Relaxed crystal structures

Sc3Zr2N5 (I4/mmm), relaxed in r2SCAN:
{"group": "I4/mmm", "cell": {"a": 3.207, "c": 22.608}, "sites": [["Sc", "2a", 0, 0, 0], ["Sc", "4e", 0, 0, 0.2017], ["Zr", "4e", 0, 0, 0.3995], ["N", "2b", 0, 0, 0.5], ["N", "4e", 0, 0, 0.1005], ["N", "4e", 0, 0, 0.3001]]}

Zr5C3N2 (I4/mmm), relaxed in r2SCAN:
{"group": "I4/mmm", "cell": {"a": 3.298, "c": 23.29}, "sites": [["C", "2a", 0, 0, 0], ["C", "4e", 0, 0, 0.1989], ["N", "4e", 0, 0, 0.4008], ["Zr", "2b", 0, 0, 0.5], ["Zr", "4e", 0, 0, 0.1004], ["Zr", "4e", 0, 0, 0.3]]}

Sc3Zr2N5 (C2/m), relaxed in r2SCAN:
{"group": "C2/m", "cell": {"a": 10.63, "b": 3.206, "c": 7.847, "beta": 119.59}, "sites": [["Sc", "2a", 0, 0, 0], ["Sc", "4i", 0.601, 0, 0.3985], ["Zr", "4i", 0.8017, 0, 0.2037], ["N", "2c", 0, 0, 0.5], ["N", "4i", 0.2008, 0, 0.3001], ["N", "4i", 0.3998, 0, 0.0997]]}

Sc2AlZr2N5 (C2/m), relaxed in r2SCAN:
{"group": "C2/m", "cell": {"a": 10.478, "b": 3.14, "c": 7.734, "beta": 119.43}, "sites": [["Al", "2a", 0, 0, 0], ["Sc", "4i", 0.6012, 0, 0.3969], ["Zr", "4i", 0.8023, 0, 0.2023], ["N", "2c", 0, 0, 0.5], ["N", "4i", 0.1934, 0, 0.2874], ["N", "4i", 0.4089, 0, 0.0909]]}

ZrNbB2S (P3m1), relaxed in r2SCAN:
{"group": "P3m1", "cell": {"a": 3.248, "c": 6.818}, "sites": [["Zr", "1a", 0, 0, 0.246], ["Nb", "1a", 0, 0, 0.7141], ["B", "1b", "1/3", "2/3", 0.4906], ["B", "1c", "2/3", "1/3", 0.4878], ["S", "1b", "1/3", "2/3", 0.9738]]}

Sc3Zr2N5 (R-3m), relaxed in r2SCAN:
{"group": "R-3m", "cell": {"a": 3.204, "c": 39.27}, "sites": [["Sc", "3a", 0, 0, 0], ["Sc", "6c", 0, 0, 0.1991], ["Zr", "6c", 0, 0, 0.4003], ["N", "3b", 0, 0, 0.5], ["N", "6c", 0, 0, 0.1003], ["N", "6c", 0, 0, 0.3]]}

Sc3Zr2N5 (C2/m), relaxed in r2SCAN:
{"group": "I2/m", "cell": {"a": 7.159, "b": 4.53, "c": 7.166, "beta": 90.09}, "sites": [["Sc", "2a", 0, 0, 0], ["Sc", "4i", 0.3975, 0, 0.8006], ["Zr", "4i", 0.2015, 0, 0.4005], ["N", "2b", 0, 0.5, 0], ["N", "4i", 0.6993, 0, 0.901], ["N", "4i", 0.9007, 0, 0.2999]]}
